Relaxed structures from a DFT study of these cases:
- an O vacancy with added 2 H near the interface of amorphous Al2O3 on amorphous InGaZn4O7
- an O vacancy near the interface of amorphous Al2O3 on amorphous InGaZn4O7

They can include metastable forms and reference structures, such as a clean host or a free molecule. Learned potentials proposed many of the starting structures, and made any amorphous part.

A periodic cell (Al52Ga11H2In11O154Zn44, charge +1, net moment 1 μB), relaxed in r2SCAN:
274
Lattice="11 0 0 0 11 0 0 0 25.5228" pbc="T T T"
O 2.183 0.315 0
Al 3.627 1.343 0.049
Zn 3.56 4.379 0.064
Zn 0.549 1.308 0.21
O 5.513 3.883 0.179
O 8.563 7.746 0.18
Al 10.682 4.561 0.357
Zn 2.248 6.962 0.39
Zn 10.516 7.895 0.439
Zn 5.09 8.637 0.387
Ga 6.65 0.496 0.52
O 7.012 9.727 0.584
In 7.563 5.812 0.672
O 3.211 8.836 0.806
Zn 8.612 2.311 1.419
O 6.007 7.194 1.438
O 2.981 5.587 1.451
O 3.944 1.875 1.706
O 10.411 1.55 1.832
O 6.872 1.365 2.125
O 7.747 3.985 2.066
O 10.837 4.462 2.15
O 0.865 7.598 2.082
In 7.734 8.448 2.128
In 5.691 3.192 2.274
Zn 4.451 6.518 2.38
Zn 1.337 5.692 2.58
O 8.695 6.601 2.579
Zn 2.348 8.891 2.636
Zn 10.687 10.887 2.79
Ga 3.029 0.948 3.036
O 9.52 9.352 2.971
O 1.648 10.675 3.037
Zn 0.313 2.767 3.169
O 4.854 4.873 3.321
Zn 10.461 7.66 3.498
In 8.924 4.81 3.642
O 3.778 7.896 3.628
O 6.935 9.579 3.663
Zn 6.298 0.615 3.843
O 2.139 2.42 3.806
O 4.385 10.969 3.796
O 5.458 2.505 4.375
O 1.926 5.46 4.447
Zn 5.237 8.961 4.435
In 3.406 3.842 4.648
Ga 8.629 10.009 4.617
O 10.172 3.359 4.71
O 10.258 0.163 4.789
Zn 5.708 5.764 4.822
O 0.914 8.375 4.813
O 9.929 6.311 5.047
Zn 2.59 7.29 5.076
Zn 1.016 10.326 5.16
O 7.532 5.019 5.266
O 7.644 0.435 5.364
O 6.321 7.391 5.568
Zn 4.267 0.542 5.656
In 0.353 4.822 5.745
O 8.884 8.646 5.843
Zn 9.394 1.59 5.886
Ga 8.097 6.855 5.903
O 4.617 4.667 6.086
O 2.417 0.249 6.159
In 6.411 3.254 6.165
O 4.997 9.761 6.206
O 1.808 3.582 6.646
In 10.749 7.95 6.553
O 3.219 7.725 6.844
Zn 6.593 10.794 6.892
O 5.363 1.466 7.002
Zn 1.475 1.656 6.971
O 8.168 2.495 7.128
Zn 5.301 8.139 7.224
O 0.543 6.173 7.423
O 0.76 9.487 7.442
Zn 2.81 9.618 7.378
O 10.662 1.506 7.553
O 8.665 6.841 7.729
Zn 4.629 5.12 7.965
O 6.194 4.033 8.22
Zn 2.303 6.799 8.234
O 6.685 9.623 8.424
Zn 4.18 1.195 8.501
Zn 9.674 2.89 8.519
Ga 1.942 3.826 8.507
O 5.535 6.761 8.533
Zn 10.967 10.842 8.542
Zn 6.978 2.336 8.74
Zn 7.24 5.621 8.832
O 2.501 2.095 8.851
Zn 10.196 5.746 8.902
O 3.795 10.324 8.943
O 3.069 5.12 9.121
In 8.277 8.48 9.071
O 8.754 4.488 9.331
O 0.349 4.01 9.38
O 9.409 10.145 9.615
O 5.622 1.428 9.853
O 2.334 7.672 9.903
O 8.527 2.068 10.083
Zn 5.63 10.232 10.055
O 10.383 7.174 10.211
O 1.069 10.933 10.156
O 7.459 7.096 10.403
Zn 5.45 7.295 10.383
In 2.761 9.584 10.659
Ga 8.474 0.368 10.76
In 2.066 1.645 10.916
Ga 8.405 3.728 11.077
Ga 1.006 7.23 11.061
Ga 5.314 2.592 11.226
Zn 3.393 5.134 11.212
O 4.696 8.861 11.243
Zn 10.69 9.917 11.248
Zn 0.346 4.396 11.325
O 3.589 3.18 11.395
O 6.588 3.943 11.356
O 7.046 10.485 11.377
Zn 8.911 6.957 11.691
O 9.57 5.004 11.818
O 4.876 6.15 11.937
O 1.081 8.797 12.033
O 3.012 0.156 12.058
O 9.711 0.356 12.122
O 0.676 2.661 12.098
O 1.622 5.742 12.065
O 9.274 8.675 12.566
H 5.704 1.721 12.768
Zn 6.416 5.351 12.766
Ga 10.213 1.864 12.991
O 8.604 2.789 12.956
Zn 4.687 7.875 12.975
Zn 7.625 9.602 12.988
H 6.223 1.548 13.542
O 7.962 6.225 13.639
Zn 10.882 8.586 13.579
Al 2.984 0.064 13.785
Zn 9.608 5.254 13.779
O 2.96 7.46 13.891
Al 1.931 6.007 14.005
Zn 1.527 2.842 14.124
Zn 4.336 3.149 14.127
O 6.314 8.353 14.078
O 2.809 4.423 14.205
O 0.195 6.816 14.215
O 3.15 1.669 14.33
Ga 7.384 2.634 14.31
O 6.17 4.074 14.328
O 0.207 1.321 14.38
O 4.157 9.873 14.442
O 10.774 3.994 14.465
O 7.231 10.642 14.631
O 1.621 10.008 14.677
Al 7.531 7.349 14.978
Al 2.9 8.741 15.055
Al 5.765 9.825 15.255
Al 0.415 0.097 15.555
O 9.005 7.888 15.838
O 8.014 1.895 15.862
O 1.693 5.885 15.922
O 9.795 10.419 15.873
Al 8.184 0.162 15.98
O 4.32 5.72 16.045
Al 0.153 6.775 16.013
Al 5.882 4.814 16.07
O 4.633 3.264 16.178
Al 10.915 3.971 16.197
Al 2.981 4.448 16.156
O 6.779 6.409 16.241
O 1.577 3.244 16.289
O 5.369 0.204 16.56
O 10.101 5.549 16.68
O 3.157 8.287 16.689
O 6.269 8.893 16.693
O 7.439 4.184 16.911
O 0.392 8.294 16.942
Al 9.747 9.004 16.951
O 0.894 0.57 17.092
Al 4.892 1.806 17.146
O 9.96 3.021 17.269
Al 3.545 6.48 17.499
Al 1.659 2.008 17.562
Al 8.07 2.614 17.553
Al 8.555 5.393 17.577
O 7.793 10.898 17.707
Al 6.412 7.472 17.814
Al 1.897 8.615 17.929
O 3.326 1.533 17.951
O 3.075 4.728 17.956
Al 6.098 10.239 17.976
O 6.247 2.367 18.217
O 5.037 6.555 18.495
O 7.771 6.609 18.593
O 2.382 7.134 18.67
O 9.554 9.409 18.666
O 2.255 10.04 18.845
O 8.883 1.86 19.024
O 1.145 2.93 18.971
Al 10.253 3.091 19.118
O 9.116 4.538 19.123
O 5.998 8.825 19.097
Al 8.985 0.109 19.235
O 5.13 0.154 19.321
Al 3.365 0.346 19.269
Al 2.527 4.175 19.524
Al 5.775 3.088 19.742
O 3.974 3.094 20.119
O 6.462 4.686 20.088
O 1.126 5.276 20.097
Al 5.196 5.914 20.133
O 0.754 8.411 20.109
Al 10.022 8.48 20.076
Al 8.173 5.619 20.187
O 10.701 0.241 20.28
Al 2.025 6.928 20.379
Al 1.204 10.144 20.438
O 9.365 6.966 20.483
Al 5.052 8.629 20.587
O 7.79 10.805 20.552
O 3.566 5.56 20.664
O 2.476 0.413 20.805
Al 6.137 0.331 20.871
O 10.531 3.023 20.955
O 3.319 8.315 20.994
O 5.941 2.056 21.165
O 5.867 7.149 21.217
Al 0.567 4.351 21.456
O 9.537 9.17 21.648
Al 10.754 1.422 21.681
O 5.305 9.982 21.662
Al 4.29 2.613 21.863
O 2.185 3.752 22.062
O 8.366 5.547 22.05
O 1.83 6.633 22.169
Al 9.038 7.288 22.209
Al 8.427 10.474 22.233
O 0.975 10.04 22.366
O 9.244 1.121 22.531
Al 3.287 5.317 22.542
Al 2.368 0.306 22.598
O 3.982 1.134 22.786
O 4.723 4.074 22.825
Al 2.98 8.062 22.774
O 1.077 1.595 22.946
O 6.853 0.303 22.997
O 10.78 4.803 22.989
O 7.64 7.937 23.017
Al 5.981 7.212 23.108
O 4.215 6.814 23.182
O 10.443 7.486 23.298
O 7.551 3.367 23.407
Al 8.95 4.571 23.361
Al 10.635 9.3 23.392
Al 5.082 10.556 23.396
O 3.269 9.836 23.507
Al 7.906 1.648 23.558
Al 0.82 6.343 23.687
Al 1.65 3.245 23.79
O 8.983 9.939 23.901
Al 6.043 4.207 24.017
O 2.277 5.078 24.111
O 5.759 8.86 24.105
O 6.543 5.87 24.225
O 1.943 7.858 24.252
Al 7.712 8.887 24.564
O 3.038 2.728 24.756
Al 2.13 9.563 25.034
O 5.056 0.405 25.096
O 0.402 3.142 25.122
O 9.07 4.713 25.145
O 0.305 9.539 25.105
O 8.023 1.466 25.284
O 0.339 6.131 25.447

A periodic cell (Al52Ga11H2In11O154Zn44, charge +2), relaxed in r2SCAN:
274
Lattice="11 0 0 0 11 0 0 0 25.5228" pbc="T T T"
O 2.172 0.291 0.006
Al 3.618 1.32 0.043
Zn 3.534 4.351 0.065
Zn 0.552 1.305 0.217
O 5.486 3.855 0.179
O 8.572 7.736 0.185
Al 10.677 4.551 0.366
Zn 2.268 6.924 0.37
Zn 5.095 8.615 0.371
Ga 6.658 0.478 0.493
Zn 10.525 7.878 0.47
O 7.017 9.708 0.568
In 7.568 5.813 0.669
O 3.211 8.806 0.798
Zn 8.605 2.308 1.405
O 2.987 5.568 1.467
O 6.005 7.184 1.452
O 3.925 1.854 1.704
O 10.411 1.557 1.842
O 6.862 1.354 2.1
O 7.734 3.978 2.074
O 0.859 7.586 2.123
In 7.738 8.45 2.125
In 5.669 3.179 2.245
O 10.836 4.459 2.168
Zn 4.457 6.492 2.401
Zn 1.345 5.691 2.598
O 8.694 6.606 2.593
Zn 2.36 8.879 2.621
Zn 10.693 10.889 2.779
Ga 3.024 0.94 3.047
O 9.517 9.368 2.966
O 1.646 10.656 3.057
Zn 0.318 2.762 3.184
O 4.847 4.854 3.38
Zn 10.453 7.677 3.538
In 8.93 4.812 3.639
O 3.771 7.875 3.643
O 6.931 9.577 3.674
Zn 6.267 0.545 3.773
O 2.141 2.407 3.842
O 4.357 10.923 3.803
O 5.399 2.428 4.307
Zn 5.237 8.919 4.436
O 1.946 5.45 4.481
Ga 8.64 10.046 4.605
O 10.177 3.354 4.741
In 3.408 3.83 4.701
O 10.267 0.181 4.794
Zn 5.74 5.719 4.861
O 0.889 8.366 4.88
O 9.901 6.3 5.072
Zn 2.572 7.309 5.098
Zn 1.022 10.323 5.15
O 7.538 4.947 5.281
O 7.645 0.491 5.356
O 6.336 7.343 5.612
Zn 4.27 0.491 5.67
In 0.351 4.839 5.764
O 8.874 8.669 5.803
Zn 9.419 1.636 5.883
Ga 8.121 6.866 5.938
In 6.463 3.099 5.976
O 2.416 0.248 6.192
O 4.762 4.493 6.174
O 5.033 9.737 6.197
In 10.701 7.975 6.626
O 1.834 3.589 6.662
O 3.254 7.706 6.868
Zn 6.63 10.728 6.87
O 5.407 1.452 7.013
Zn 1.465 1.672 6.955
O 8.117 2.579 7.153
Zn 5.334 8.129 7.26
O 0.552 6.175 7.435
Zn 2.777 9.591 7.399
O 0.754 9.496 7.498
O 10.644 1.559 7.551
O 8.771 6.954 7.744
Zn 4.617 5.085 7.985
Zn 2.288 6.806 8.249
O 6.68 9.581 8.425
Zn 4.185 1.161 8.505
Ga 1.915 3.84 8.526
Zn 6.951 2.183 8.649
Zn 9.664 2.924 8.567
O 5.568 6.699 8.553
Zn 10.983 10.891 8.564
O 2.568 2.157 8.935
O 5.858 3.893 8.927
Zn 10.141 5.79 8.893
O 3.797 10.304 8.925
Zn 7.14 5.596 9.092
O 3.041 5.13 9.158
In 8.304 8.523 9.173
O 8.694 4.527 9.332
O 0.301 4.026 9.364
O 9.438 10.216 9.635
O 5.618 1.389 9.907
O 2.326 7.679 9.917
O 8.504 2.108 10.107
Zn 5.634 10.267 10.086
O 1.096 0.015 10.167
O 10.339 7.212 10.22
Zn 5.423 7.356 10.39
O 7.44 7.126 10.477
Ga 5.344 3.116 10.574
In 2.748 9.614 10.65
Ga 8.479 0.412 10.801
In 2.135 1.69 10.985
Ga 8.418 3.743 11.132
Ga 0.965 7.282 11.056
Zn 3.335 5.227 11.25
Zn 0.341 4.409 11.31
O 4.674 8.898 11.26
Zn 10.719 10.049 11.295
O 7.142 10.34 11.31
O 3.775 3.262 11.542
O 6.661 3.987 11.512
O 9.582 5.032 11.825
Zn 8.922 7.017 11.754
O 4.865 6.193 11.934
O 1.092 8.856 12.001
O 3.028 0.161 12.074
O 0.712 2.708 12.117
O 1.575 5.782 12.065
O 9.709 0.468 12.161
O 9.328 8.721 12.626
H 5.434 1.239 12.685
Zn 6.418 5.434 12.79
H 6.092 1.364 13.018
Zn 4.648 7.898 12.993
Zn 7.658 9.62 13.023
Ga 10.217 1.968 13.084
O 8.576 2.84 13.114
Zn 10.977 8.721 13.608
Zn 4.322 3.2 13.712
O 7.979 6.237 13.701
Al 2.987 0.088 13.802
Zn 9.698 5.347 13.776
O 2.913 7.443 13.915
Al 1.876 5.993 14.009
O 6.284 8.34 14.092
Zn 1.577 2.825 14.167
O 2.824 4.451 14.179
O 0.169 6.886 14.193
O 0.296 1.291 14.346
O 3.237 1.705 14.286
O 6.11 4.093 14.282
O 10.756 3.969 14.464
O 4.127 9.871 14.472
O 7.209 10.638 14.629
Ga 7.712 3.178 14.698
O 1.586 9.981 14.659
Al 7.499 7.376 15.013
Al 2.874 8.734 15.068
Al 5.746 9.844 15.262
Al 0.41 0.1 15.563
O 9.793 10.43 15.849
O 8.098 1.874 15.918
O 1.466 5.713 15.908
O 8.96 7.913 15.884
Al 8.168 0.162 15.97
Al 5.771 4.826 15.977
O 4.257 5.782 16.012
Al 0.043 6.842 15.987
Al 3.05 4.382 16.131
O 1.669 3.189 16.244
O 4.66 3.323 16.201
Al 0.091 4.151 16.194
O 6.797 6.364 16.296
O 7.558 4.132 16.513
O 5.412 0.235 16.56
O 9.995 5.612 16.619
O 3.093 8.241 16.69
O 6.194 8.868 16.693
O 0.364 8.319 16.936
Al 9.718 9.049 16.965
O 0.936 0.528 17.094
Al 4.952 1.852 17.136
O 10.146 3.098 17.223
Al 8.405 5.494 17.393
Al 1.691 1.984 17.534
Al 3.525 6.476 17.518
Al 8.219 2.716 17.57
O 7.815 10.795 17.689
O 3.372 1.533 17.925
O 3.064 4.732 17.931
Al 6.362 7.504 17.863
Al 1.861 8.607 17.954
Al 6.1 10.248 17.975
O 6.343 2.481 18.183
O 5.012 6.551 18.508
O 7.729 6.611 18.594
O 2.354 7.114 18.672
O 9.579 9.385 18.684
O 9.023 1.793 18.907
O 8.894 4.395 18.918
O 2.291 10.027 18.85
O 1.211 2.894 18.967
Al 10.331 3.08 19.048
O 5.963 8.841 19.109
Al 9.017 0.072 19.219
O 5.169 0.208 19.305
Al 3.387 0.358 19.26
Al 2.539 4.157 19.508
Al 5.794 3.09 19.737
O 3.991 3.084 20.108
O 6.438 4.696 20.096
O 1.11 5.25 20.07
Al 8.159 5.553 20.116
O 0.766 8.398 20.087
Al 10.035 8.411 20.057
Al 5.177 5.915 20.151
O 10.717 0.22 20.293
Al 2.017 6.902 20.38
O 9.413 6.865 20.434
Al 1.218 10.13 20.438
O 7.808 10.823 20.532
Al 5.027 8.629 20.601
O 3.546 5.545 20.66
O 2.49 0.403 20.802
Al 6.156 0.336 20.873
O 10.518 3.042 20.896
O 3.303 8.298 21
O 5.961 2.063 21.165
O 5.846 7.155 21.223
Al 0.564 4.348 21.449
Al 10.748 1.437 21.648
O 9.502 9.103 21.603
O 5.29 9.995 21.645
Al 4.302 2.6 21.855
O 8.361 5.496 22.005
O 2.174 3.745 22.06
O 1.814 6.602 22.166
Al 9.032 7.24 22.168
Al 8.452 10.462 22.202
O 0.982 10 22.365
O 9.247 1.122 22.51
Al 3.274 5.298 22.546
Al 2.365 0.295 22.591
O 3.982 1.127 22.784
O 4.713 4.06 22.826
Al 2.968 8.045 22.774
O 1.065 1.587 22.923
O 6.861 0.286 22.977
O 10.77 4.771 22.989
O 7.649 7.872 23.024
Al 5.975 7.19 23.11
O 4.203 6.795 23.185
O 10.433 7.45 23.274
O 7.54 3.35 23.417
Al 8.933 4.558 23.356
Al 10.643 9.258 23.392
Al 5.078 10.547 23.386
Al 7.91 1.633 23.544
O 3.269 9.822 23.509
Al 0.805 6.32 23.687
Al 1.632 3.228 23.782
O 8.992 9.913 23.865
Al 6.029 4.186 24.021
O 2.266 5.062 24.118
O 5.766 8.845 24.087
O 6.531 5.846 24.236
O 1.933 7.838 24.247
Al 7.725 8.86 24.543
O 3.015 2.702 24.754
Al 2.124 9.542 25.031
O 5.055 0.391 25.088
O 0.394 3.131 25.128
O 9.067 4.705 25.145
O 0.299 9.507 25.109
O 8.041 1.442 25.27
O 0.341 6.12 25.458

A periodic cell (Al52Ga11H2In11O154Zn44), relaxed in r2SCAN:
274
Lattice="11 0 0 0 11 0 0 0 25.5228" pbc="T T T"
Al 3.634 1.337 0.052
Zn 3.561 4.373 0.067
Zn 0.557 1.306 0.211
O 5.512 3.867 0.183
O 8.571 7.744 0.179
Al 10.693 4.554 0.355
Zn 2.252 6.961 0.39
Zn 10.522 7.891 0.445
Zn 5.094 8.632 0.381
Ga 6.658 0.496 0.523
O 7.025 9.728 0.575
In 7.574 5.81 0.677
O 3.216 8.835 0.803
Zn 8.61 2.314 1.431
O 6.002 7.193 1.436
O 2.979 5.587 1.45
O 3.939 1.867 1.709
O 10.411 1.552 1.826
O 6.867 1.366 2.128
O 7.741 3.984 2.071
O 10.841 4.459 2.145
O 0.86 7.6 2.084
In 7.73 8.446 2.121
In 5.682 3.191 2.284
Zn 4.445 6.521 2.386
Zn 1.332 5.696 2.58
O 8.68 6.593 2.567
Zn 2.347 8.897 2.63
Zn 10.687 10.883 2.776
O 9.516 9.352 2.946
Ga 3.019 0.95 3.045
O 1.642 10.675 3.021
Zn 0.298 2.767 3.175
O 4.833 4.87 3.319
Zn 10.454 7.665 3.509
O 3.769 7.903 3.628
O 6.923 9.592 3.638
In 8.905 4.815 3.654
O 2.127 2.425 3.8
O 4.37 10.975 3.811
Zn 6.274 0.627 3.853
O 5.461 2.511 4.376
O 1.912 5.479 4.447
Zn 5.241 8.957 4.439
Ga 8.611 10.024 4.588
O 10.152 3.361 4.709
In 3.373 3.85 4.668
O 10.238 0.171 4.763
Zn 5.69 5.759 4.818
O 0.88 8.373 4.827
O 9.911 6.306 5.034
Zn 2.569 7.314 5.08
Zn 0.975 10.317 5.172
O 7.516 5.028 5.276
O 7.635 0.444 5.354
O 6.289 7.394 5.556
Zn 4.247 0.521 5.686
In 0.335 4.836 5.747
O 8.859 8.645 5.786
Zn 9.362 1.594 5.88
Ga 8.062 6.871 5.904
O 2.389 0.233 6.142
O 4.604 4.674 6.081
In 6.389 3.254 6.178
O 5.044 9.779 6.197
O 1.796 3.593 6.615
In 10.691 7.955 6.569
O 3.197 7.782 6.84
Zn 1.454 1.66 6.946
Zn 6.607 10.826 6.917
O 5.338 1.474 7.015
O 8.121 2.466 7.147
Zn 5.281 8.181 7.24
O 0.511 6.19 7.414
O 0.698 9.512 7.431
Zn 2.739 9.644 7.416
O 10.63 1.515 7.52
O 8.662 6.899 7.719
Zn 4.628 5.159 7.957
O 6.182 4.063 8.212
Zn 2.262 6.839 8.214
Zn 4.169 1.214 8.537
Zn 9.652 2.893 8.499
Ga 1.955 3.818 8.499
O 5.543 6.796 8.528
O 6.684 9.657 8.454
Zn 10.926 10.872 8.545
O 2.438 2.05 8.752
Zn 6.922 2.361 8.78
Zn 7.234 5.65 8.832
Zn 10.205 5.752 8.925
O 3.769 10.331 8.948
O 3.032 5.182 9.024
In 8.265 8.496 9.127
O 8.748 4.501 9.273
O 0.353 4.006 9.368
O 9.382 10.182 9.625
O 5.578 1.467 9.911
O 2.3 7.686 9.899
O 8.506 2.088 10.087
Zn 5.603 10.26 10.085
O 10.352 7.2 10.212
O 1.031 10.946 10.15
O 7.461 7.09 10.429
Zn 5.457 7.312 10.392
In 2.742 9.598 10.678
Ga 8.431 0.391 10.769
In 2.016 1.665 10.873
O 3.433 3.278 11.04
Ga 8.37 3.761 11.026
Ga 0.971 7.258 11.072
Ga 5.182 2.692 11.243
Zn 3.34 5.21 11.153
O 6.565 3.971 11.306
Zn 0.349 4.387 11.33
O 4.675 8.867 11.253
Zn 10.652 9.945 11.269
O 7.036 10.462 11.388
O 9.559 4.99 11.769
Zn 8.91 6.946 11.763
O 4.859 6.145 11.902
O 1.087 8.838 12.012
O 2.983 0.197 12.053
O 9.649 0.386 12.146
O 0.639 2.65 12.098
O 1.588 5.758 12.052
O 9.307 8.702 12.556
H 5.036 2.146 12.709
Zn 6.371 5.32 12.778
Ga 10.182 1.878 13.015
Zn 4.686 7.841 12.983
Zn 7.647 9.602 13.005
O 8.63 2.909 13.072
O 7.99 6.207 13.607
Zn 10.917 8.672 13.599
Zn 9.391 4.901 13.749
Al 2.986 0.052 13.782
O 2.981 7.396 13.901
H 6.234 1.44 13.98
Al 1.892 5.961 14.004
Zn 1.538 2.829 14.139
Zn 4.388 3.03 14.091
O 6.315 8.302 14.072
O 2.865 4.402 14.188
O 0.3 6.947 14.229
Ga 7.268 2.513 14.297
O 0.181 1.333 14.395
O 3.093 1.616 14.426
O 6.24 4.133 14.356
O 4.155 9.843 14.432
O 10.905 4.116 14.457
O 1.608 9.986 14.658
O 7.308 10.499 14.707
Al 7.571 7.328 14.958
Al 2.888 8.704 15.028
Al 5.772 9.785 15.258
Al 0.442 0.114 15.563
O 9.023 7.92 15.822
O 8.093 1.878 15.87
O 1.586 5.75 15.946
O 9.839 10.433 15.913
Al 8.219 0.154 16.007
Al 5.923 4.811 16.044
Al 0.116 6.821 15.973
Al 3.053 4.406 16.133
O 4.347 5.721 16.057
O 4.67 3.248 16.156
Al 0.081 4.138 16.209
O 1.656 3.214 16.279
O 6.844 6.402 16.257
O 5.397 0.185 16.554
O 10.069 5.621 16.674
O 3.134 8.238 16.663
O 6.181 8.848 16.716
O 7.452 4.179 16.932
O 0.399 8.291 16.965
Al 9.763 9.011 16.962
O 0.949 0.55 17.102
Al 4.935 1.793 17.129
O 10.077 3.129 17.237
Al 1.703 2 17.547
Al 8.167 2.641 17.498
Al 3.574 6.459 17.514
Al 8.555 5.404 17.569
O 7.809 10.822 17.718
Al 6.43 7.457 17.828
Al 1.91 8.594 17.917
O 3.37 1.523 17.953
O 3.116 4.713 17.954
Al 6.104 10.207 17.969
O 6.286 2.336 18.215
O 5.057 6.552 18.518
O 7.783 6.601 18.623
O 2.41 7.126 18.678
O 9.588 9.392 18.685
O 2.276 10.01 18.848
O 8.984 1.829 18.924
O 1.203 2.912 18.974
Al 10.313 3.105 19.074
O 9.128 4.521 19.122
O 6.053 8.812 19.128
Al 9.01 0.09 19.214
O 5.14 0.12 19.317
Al 3.379 0.327 19.255
Al 2.557 4.158 19.517
Al 5.805 3.071 19.723
O 4.005 3.087 20.125
O 6.481 4.668 20.1
O 1.15 5.264 20.089
Al 5.22 5.897 20.146
O 0.778 8.39 20.138
Al 10.048 8.457 20.086
Al 8.195 5.6 20.187
O 10.726 0.223 20.292
Al 2.047 6.916 20.381
Al 1.226 10.127 20.438
O 9.401 6.939 20.497
Al 5.083 8.615 20.595
O 7.825 10.831 20.552
O 3.586 5.549 20.674
Al 6.155 0.314 20.838
O 2.501 0.393 20.802
O 10.553 3.016 20.93
O 3.349 8.304 21.004
O 5.97 2.036 21.154
O 5.883 7.131 21.236
Al 0.58 4.344 21.445
O 9.543 9.157 21.649
Al 10.773 1.421 21.667
O 5.342 9.974 21.666
Al 4.333 2.598 21.855
O 2.192 3.751 22.064
O 8.368 5.537 22.058
O 1.847 6.622 22.172
Al 9.049 7.276 22.213
Al 8.451 10.481 22.23
O 0.998 10.024 22.375
O 9.269 1.128 22.538
Al 3.299 5.303 22.543
Al 2.388 0.297 22.593
O 4.005 1.126 22.782
O 4.739 4.058 22.829
Al 3 8.051 22.777
O 1.096 1.588 22.936
O 6.88 0.292 23.02
O 10.787 4.794 22.981
O 7.654 7.92 23.029
Al 5.995 7.198 23.118
O 4.227 6.799 23.196
O 10.456 7.476 23.3
O 7.562 3.357 23.416
Al 8.96 4.563 23.363
Al 10.651 9.289 23.391
Al 5.105 10.554 23.393
O 3.291 9.829 23.508
Al 7.928 1.641 23.569
Al 0.832 6.333 23.684
Al 1.662 3.234 23.783
O 9.003 9.934 23.899
Al 6.051 4.194 24.026
O 2.286 5.069 24.114
O 5.771 8.851 24.105
O 6.552 5.856 24.238
O 1.955 7.853 24.249
Al 7.726 8.889 24.56
O 3.046 2.72 24.756
Al 2.14 9.559 25.026
O 5.065 0.401 25.099
O 0.411 3.135 25.114
O 9.08 4.707 25.146
O 0.317 9.53 25.107
O 8.04 1.463 25.295
O 0.347 6.125 25.445
O 2.189 0.311 25.512
